Relaxed structures from a DFT study of Ti on In's site at the I2 stacking fault on (0001) in InN (P63mc)

They can include metastable forms and reference structures, such as a clean host or a free molecule. Learned potentials proposed many of the starting structures, and made any amorphous part.

A guest at one site (In95N96Ti, charge +1), relaxed in r2SCAN:
192
Lattice="10.6427 -6.1446 0 0 12.2892 0 -1.7738 -1.0241 22.9259" pbc="T T T"
N 0 0.001 1.934
N 5.323 -3.072 2.145
N 8.874 -3.077 2.14
N 3.54 -0.001 2.14
N 7.095 0.001 2.14
N 1.769 3.068 2.14
N 5.32 3.072 2.145
N 8.871 3.08 2.141
N 0 6.147 2.145
N 3.548 6.145 2.14
N 7.102 6.144 2.14
N 1.772 9.225 2.141
In 8.873 -5.122 2.817
In 3.552 -2.05 2.846
In 7.097 -2.048 2.842
In 1.769 1.022 2.817
In 5.32 1.024 2.842
In 8.868 1.027 2.842
In 0 4.103 2.846
In 3.546 4.097 2.842
In 7.09 4.095 2.846
In 1.774 7.171 2.842
In 5.322 7.168 2.841
In 0 10.247 2.817
N 8.882 -5.127 4.976
N 3.548 -2.047 5.006
N 7.097 -2.049 5.005
N 1.76 1.017 4.976
N 5.318 1.024 5.005
N 8.869 1.028 5.004
N 0 4.098 5.006
N 3.545 4.096 5.005
N 7.095 4.097 5.006
N 1.774 7.172 5.005
N 5.324 7.168 5.004
N 0 10.258 4.976
In 5.323 -3.072 5.707
In 8.87 -3.076 5.699
In 0 0.001 5.718
In 3.542 0.002 5.7
In 7.095 0.001 5.706
In 1.772 3.068 5.7
In 5.32 3.073 5.707
In 8.872 3.077 5.699
In 0 6.147 5.707
In 3.548 6.145 5.706
In 7.1 6.147 5.699
In 1.77 9.222 5.699
N 5.321 -3.071 7.871
N 8.869 -3.075 7.865
N 0 0.001 7.875
N 3.544 0.003 7.865
N 7.095 0.001 7.871
N 1.773 3.069 7.865
N 5.322 3.074 7.871
N 8.873 3.075 7.864
N 0 6.145 7.871
N 3.548 6.145 7.871
N 7.099 6.148 7.864
N 1.771 9.22 7.865
In 8.868 -5.119 8.578
In 3.546 -2.047 8.57
In 7.096 -2.048 8.572
In 1.775 1.026 8.579
In 5.32 1.025 8.572
In 8.869 1.026 8.572
In 0 4.096 8.57
In 3.546 4.096 8.572
In 7.097 4.098 8.568
In 1.774 7.171 8.572
In 5.322 7.169 8.572
In 0 10.241 8.578
N 8.869 -5.119 10.749
N 3.548 -2.048 10.744
N 7.096 -2.047 10.746
N 5.319 1.024 10.746
N 8.869 1.026 10.746
N 0 4.098 10.744
N 3.546 4.096 10.746
N 7.095 4.098 10.742
N 1.775 7.17 10.746
N 5.322 7.169 10.746
N 0 10.242 10.749
N 1.774 1.025 10.751
In 7.094 2.049 11.449
In 5.321 5.12 11.449
In 7.095 -4.094 11.452
In 1.775 -1.024 11.452
In 5.321 -1.024 11.451
In 8.869 -1.023 11.452
In 3.548 2.049 11.455
In -0.001 2.051 11.452
In 1.773 5.122 11.451
In 8.868 5.121 11.452
In 0.001 8.193 11.451
In 3.548 8.194 11.452
N 7.095 -4.094 13.628
N 1.774 -1.025 13.628
N 5.321 -1.023 13.629
N 8.869 -1.023 13.631
N 3.548 2.049 13.633
N 7.093 2.049 13.626
N -0.001 2.05 13.628
N 1.773 5.121 13.629
N 5.321 5.12 13.626
N 8.868 5.121 13.628
N 0.001 8.194 13.628
N 3.547 8.194 13.631
In 5.322 -3.071 14.327
In 8.868 -3.072 14.33
In 0.001 0.002 14.322
In 3.547 0 14.328
In 7.094 0.003 14.326
In 1.772 3.073 14.328
In 5.323 3.074 14.329
In 8.868 3.071 14.321
In 0 6.147 14.327
In 3.548 6.144 14.326
In 7.093 6.146 14.321
In 1.772 9.218 14.33
N 5.325 -3.072 16.502
N 8.868 -3.075 16.506
N 0.001 0.001 16.494
N 3.544 -0.002 16.502
N 7.094 0.005 16.501
N 1.769 3.072 16.502
N 5.324 3.075 16.506
N 8.868 3.072 16.494
N 0.001 6.149 16.502
N 3.55 6.142 16.501
N 7.093 6.146 16.494
N 1.771 9.219 16.506
In 7.095 -4.101 17.193
In 1.769 -1.021 17.193
In 5.321 -1.023 17.187
In 8.868 -1.022 17.182
In -0.001 2.044 17.193
In 3.547 2.049 17.182
In 7.099 2.052 17.193
In 1.774 5.122 17.187
In 5.326 5.124 17.193
In 8.868 5.121 17.169
In -0.005 8.197 17.193
In 3.548 8.193 17.182
N 8.869 5.121 19.339
N 7.097 -4.111 19.376
N 1.759 -1.017 19.376
N 5.321 -1.023 19.363
N 8.869 -1.023 19.356
N -0.002 2.033 19.376
N 3.547 2.049 19.356
N 7.108 2.059 19.376
N 1.774 5.122 19.363
N 5.336 5.128 19.376
N -0.013 8.203 19.376
N 3.548 8.193 19.356
In 5.322 -3.074 20.044
In 8.869 -3.067 20.041
In 3.544 0.002 20.044
In 7.097 0.003 20.044
In 1.773 3.07 20.044
In 5.318 3.071 20.041
In -0.002 6.148 20.044
In 3.55 6.146 20.044
In 1.777 9.216 20.041
In -0.021 -0.011 20.058
In 8.869 3.097 20.058
In 7.115 6.134 20.058
N 5.342 -3.089 22.216
N 8.869 -3.067 22.209
N 3.521 -0.008 22.216
N 7.1 0.028 22.217
N 1.753 3.055 22.216
N 5.317 3.071 22.21
N 3.573 6.137 22.217
N -0.006 6.172 22.216
N 1.777 9.216 22.209
N -0.164 -0.093 22.281
N 8.869 3.262 22.282
N 7.258 6.051 22.281
Ti 8.868 -7.168 22.912
In 3.553 -4.099 22.909
In 7.118 -4.107 22.909
In 1.751 -1.037 22.909
In 5.321 -1.023 22.902
In 8.869 -1.016 22.909
In -0.023 2.037 22.909
In 3.541 2.046 22.909
In 7.094 2.075 22.909
In 1.774 5.121 22.902
In 5.343 5.108 22.909
In 0.001 8.22 22.909
